Relaxed structures: monolayer ZrSe3 on Ta(111)

The learned potential PET-MAD placed the sheet on the contact. DFT then relaxed the sheet and the contact's outer planes.

The sheet on a slab of the contact (Se54Ta80Zr18), relaxed in r2SCAN+rVV10:
152
Lattice="11.2832 5.4483 0 -11.2832 10.8965 0 0 0 28.8031" pbc="T T F"
Ta 0.752 2.542 7.023
Ta -3.761 3.632 7.023
Ta 8.65 4.722 7.023
Ta 4.137 5.811 7.023
Ta -0.376 6.901 7.023
Ta -4.889 7.991 7.023
Ta -9.403 9.08 7.023
Ta 3.009 10.17 7.023
Ta -1.504 11.26 7.023
Ta -6.018 12.349 7.023
Ta 0 0 7.744
Ta 3.385 3.269 7.744
Ta -1.128 4.359 7.744
Ta -5.642 5.448 7.744
Ta 6.77 6.538 7.744
Ta 2.257 7.628 7.744
Ta -2.257 8.717 7.744
Ta -6.77 9.807 7.744
Ta 1.128 11.986 7.744
Ta -3.385 13.076 7.744
Ta -1.881 1.816 8.533
Ta 6.018 3.995 8.533
Ta 1.504 5.085 8.533
Ta -3.009 6.175 8.533
Ta -7.522 7.264 8.533
Ta 4.889 8.354 8.533
Ta 0.376 9.444 8.533
Ta -4.137 10.533 8.533
Ta -8.65 11.623 8.533
Ta -0.752 13.802 8.533
Ta 0.752 2.542 9.655
Ta -3.761 3.632 9.655
Ta 8.65 4.722 9.655
Ta 4.137 5.811 9.655
Ta -0.376 6.901 9.655
Ta -4.889 7.991 9.655
Ta -9.403 9.08 9.655
Ta 3.009 10.17 9.655
Ta -1.504 11.26 9.655
Ta -6.018 12.349 9.655
Ta 0 0 10.571
Ta 3.385 3.269 10.571
Ta -1.128 4.359 10.571
Ta -5.642 5.448 10.571
Ta 6.77 6.538 10.571
Ta 2.257 7.628 10.571
Ta -2.257 8.717 10.571
Ta -6.77 9.807 10.571
Ta 1.128 11.986 10.571
Ta -3.385 13.076 10.571
Ta -1.881 1.816 11.469
Ta 6.018 3.995 11.469
Ta 1.504 5.085 11.469
Ta -3.009 6.175 11.469
Ta -7.522 7.264 11.469
Ta 4.889 8.354 11.469
Ta 0.376 9.444 11.469
Ta -4.137 10.533 11.469
Ta -8.65 11.623 11.469
Ta -0.752 13.802 11.469
Ta 1.881 14.506 12.343
Ta 0.736 2.517 12.437
Ta -4.897 7.977 12.416
Ta -1.412 11.288 12.423
Ta -3.739 3.661 12.546
Ta 8.624 4.707 12.489
Ta 4.129 5.811 12.495
Ta -0.412 7.002 12.507
Ta -6.121 12.246 12.493
Ta 3.013 10.132 12.601
Ta -3.457 12.776 13.318
Ta 0.021 16.272 13.332
Ta 6.843 6.578 13.419
Ta -6.845 9.689 13.398
Ta 3.327 3.284 13.466
Ta -1.055 4.52 13.537
Ta -5.682 5.494 13.528
Ta 2.153 7.422 13.491
Ta -2.621 9.162 13.606
Ta 1.175 11.973 13.56
Se -1.923 2.107 13.967
Se -2.648 6.649 14.008
Se 4.636 8.274 13.997
Se 0.051 9.439 14.017
Se -1.26 13.947 14.024
Se 5.883 3.375 14.059
Se 1.055 3.219 14.819
Se -9.008 8.809 14.797
Se -5.083 8.425 14.936
Se 3.661 5.523 15.084
Se 0.186 6.338 15.149
Se 3.527 11.173 15.118
Se -4.022 4.198 15.235
Se -7.318 11.686 15.185
Se -3.268 11.161 15.331
Se 7.749 5.446 15.579
Se -0.083 0.261 15.828
Se 0.098 11.897 15.937
Zr -1.969 5.434 16.713
Zr 1.812 4.886 16.876
Zr -5.528 10.499 16.868
Zr 5.577 4.909 16.974
Zr -9.162 10.446 17.003
Zr 5.602 10.653 17.008
Zr 1.951 10.64 17.233
Zr -1.757 10.786 17.456
Zr 9.419 5.408 17.725
Se 1.878 8.029 17.692
Se -1.933 8.108 17.677
Se -1.911 2.636 17.772
Se 5.545 8.017 17.761
Se -5.554 13.337 17.793
Se 1.965 2.39 17.855
Se -5.764 7.978 17.948
Se 1.946 13.426 18.116
Se -1.883 13.549 18.06
Se -0.085 5.273 18.666
Se 3.66 5.263 18.783
Se -3.736 5.41 18.761
Se -7.346 10.726 18.916
Se 7.186 5.312 19.041
Se -3.854 10.782 19.003
Se 3.821 10.788 19.037
Se -10.961 10.713 19.086
Se 0.166 10.768 19.198
Zr 7.465 8.083 19.845
Zr 0.012 2.573 19.879
Zr 3.771 2.563 19.938
Zr 0.021 8.049 19.864
Zr -3.756 8.069 19.93
Zr 3.746 8.066 19.885
Zr -3.777 13.516 20.079
Zr -7.471 8.058 20.159
Zr 0.044 13.523 20.171
Se -1.896 3.904 21.308
Se -1.837 6.725 21.329
Se 1.851 6.698 21.313
Se 9.361 6.752 21.337
Se 1.848 3.903 21.356
Se 5.583 6.802 21.419
Se -1.85 9.286 21.442
Se 5.655 9.356 21.401
Se 1.902 1.341 21.486
Se 5.555 3.888 21.501
Se -5.518 6.743 21.523
Se 1.892 9.257 21.478
Se -5.671 12.213 21.531
Se -5.546 9.338 21.561
Se -1.907 12.234 21.591
Se -1.912 14.837 21.572
Se -9.338 9.353 21.663
Se 1.933 12.208 21.665

The sheet on a slab of the contact (Se54Ta90Zr18), relaxed in r2SCAN+rVV10:
162
Lattice="11.2832 5.4483 0 -11.2832 10.8965 0 0 0 29.7242" pbc="T T F"
Ta -1.881 1.816 7.014
Ta 6.018 3.995 7.014
Ta 1.504 5.085 7.014
Ta -3.009 6.175 7.014
Ta -7.522 7.264 7.014
Ta 4.889 8.354 7.014
Ta 0.376 9.444 7.014
Ta -4.137 10.533 7.014
Ta -8.65 11.623 7.014
Ta -0.752 13.802 7.014
Ta 0.752 2.542 7.763
Ta -3.761 3.632 7.763
Ta 8.65 4.722 7.763
Ta 4.137 5.811 7.763
Ta -0.376 6.901 7.763
Ta -4.889 7.991 7.763
Ta -9.403 9.08 7.763
Ta 3.009 10.17 7.763
Ta -1.504 11.26 7.763
Ta -6.018 12.349 7.763
Ta 0 0 8.549
Ta 3.385 3.269 8.549
Ta -1.128 4.359 8.549
Ta -5.642 5.448 8.549
Ta 6.77 6.538 8.549
Ta 2.257 7.628 8.549
Ta -2.257 8.717 8.549
Ta -6.77 9.807 8.549
Ta 1.128 11.986 8.549
Ta -3.385 13.076 8.549
Ta -1.881 1.816 9.653
Ta 6.018 3.995 9.653
Ta 1.504 5.085 9.653
Ta -3.009 6.175 9.653
Ta -7.522 7.264 9.653
Ta 4.889 8.354 9.653
Ta 0.376 9.444 9.653
Ta -4.137 10.533 9.653
Ta -8.65 11.623 9.653
Ta -0.752 13.802 9.653
Ta 0.752 2.542 10.559
Ta -3.761 3.632 10.559
Ta 8.65 4.722 10.559
Ta 4.137 5.811 10.559
Ta -0.376 6.901 10.559
Ta -4.889 7.991 10.559
Ta -9.403 9.08 10.559
Ta 3.009 10.17 10.559
Ta -1.504 11.26 10.559
Ta -6.018 12.349 10.559
Ta 0 0 11.505
Ta 3.385 3.269 11.505
Ta -1.128 4.359 11.505
Ta -5.642 5.448 11.505
Ta 6.77 6.538 11.505
Ta 2.257 7.628 11.505
Ta -2.257 8.717 11.505
Ta -6.77 9.807 11.505
Ta 1.128 11.986 11.505
Ta -3.385 13.076 11.505
Ta -1.881 1.816 12.477
Ta 6.018 3.995 12.477
Ta 1.504 5.085 12.477
Ta -3.009 6.175 12.477
Ta -7.522 7.264 12.477
Ta 4.889 8.354 12.477
Ta 0.376 9.444 12.477
Ta -4.137 10.533 12.477
Ta -8.65 11.623 12.477
Ta -0.752 13.802 12.477
Ta 4.135 5.782 13.292
Ta 0.859 2.576 13.379
Ta 8.619 4.705 13.391
Ta -0.415 6.896 13.441
Ta -4.904 7.991 13.446
Ta 7.424 8.974 13.431
Ta 2.994 10.142 13.384
Ta -9.455 9.184 13.46
Ta -1.485 11.295 13.488
Ta -6.026 12.311 13.551
Ta -1.194 4.041 14.285
Ta 2.276 7.557 14.29
Ta 6.67 6.448 14.386
Ta -2.201 8.767 14.383
Ta 5.589 10.888 14.437
Ta 3.436 3.257 14.535
Ta -6.908 9.584 14.459
Ta 1.205 12.162 14.502
Ta -3.436 13.101 14.478
Ta -0.364 0.463 14.558
Se 0.95 5.278 15.022
Se -3.141 5.51 15.033
Se 0.28 9.786 14.964
Se -4.483 10.459 15.003
Se -8.992 11.615 15.018
Se -0.394 14.298 15.007
Se 4.505 5.569 15.762
Se 3.296 10.869 15.772
Se 8.443 5.217 15.908
Se -5.355 7.666 16.05
Se -5.514 13.395 16.067
Se 2.431 13.979 16.143
Se 6.201 8.443 16.17
Se -1.808 11.834 16.21
Se -1.016 2.444 16.305
Se -1.317 7.631 16.551
Se 2.153 7.937 16.783
Se 2.33 3.204 16.899
Zr 0.262 13.073 17.679
Zr -7.226 7.082 17.844
Zr 7.992 7.26 17.845
Zr -3.463 7.149 18.005
Zr 4.342 7.2 17.975
Zr -3.462 12.862 17.964
Zr -7.097 12.839 18.188
Zr 0.49 2.09 18.435
Zr 0.365 7.596 18.669
Se -7.165 10.226 18.666
Se -3.502 10.208 18.745
Se 0.304 15.752 18.651
Se -3.318 4.658 18.779
Se 4.2 10.037 18.83
Se 0.319 10.278 18.751
Se 7.754 4.73 18.91
Se 0.352 4.846 19.035
Se 4.177 4.729 19.081
Se 2.151 12.915 19.635
Se -1.509 13.055 19.723
Se -5.402 7.465 19.781
Se 6.166 7.474 19.888
Se -1.618 2.086 19.973
Se -1.836 7.514 20.049
Se -5.23 12.978 20.002
Se 2.54 7.465 20.055
Se 2.419 2.067 20.168
Zr -9.03 10.241 20.833
Zr -1.581 10.282 20.831
Zr 9.764 4.817 20.895
Zr 2.244 10.221 20.855
Zr 6.006 10.209 20.916
Zr -5.304 10.258 20.865
Zr -1.541 4.816 21.061
Zr 2.28 4.823 21.142
Zr 6.046 4.808 21.121
Se -7.204 8.898 22.295
Se 0.319 8.969 22.333
Se 4.079 11.542 22.338
Se 0.339 11.56 22.287
Se 0.394 14.367 22.296
Se 0.384 0.592 22.407
Se -3.466 9 22.406
Se -3.398 11.554 22.377
Se -3.435 3.513 22.506
Se -3.493 6.083 22.486
Se 7.972 6.082 22.527
Se 4.136 8.982 22.459
Se -7.161 11.447 22.453
Se -3.286 14.391 22.488
Se 0.334 3.525 22.563
Se 4.17 3.514 22.633
Se 0.33 6.126 22.557
Se 4.182 6.106 22.628
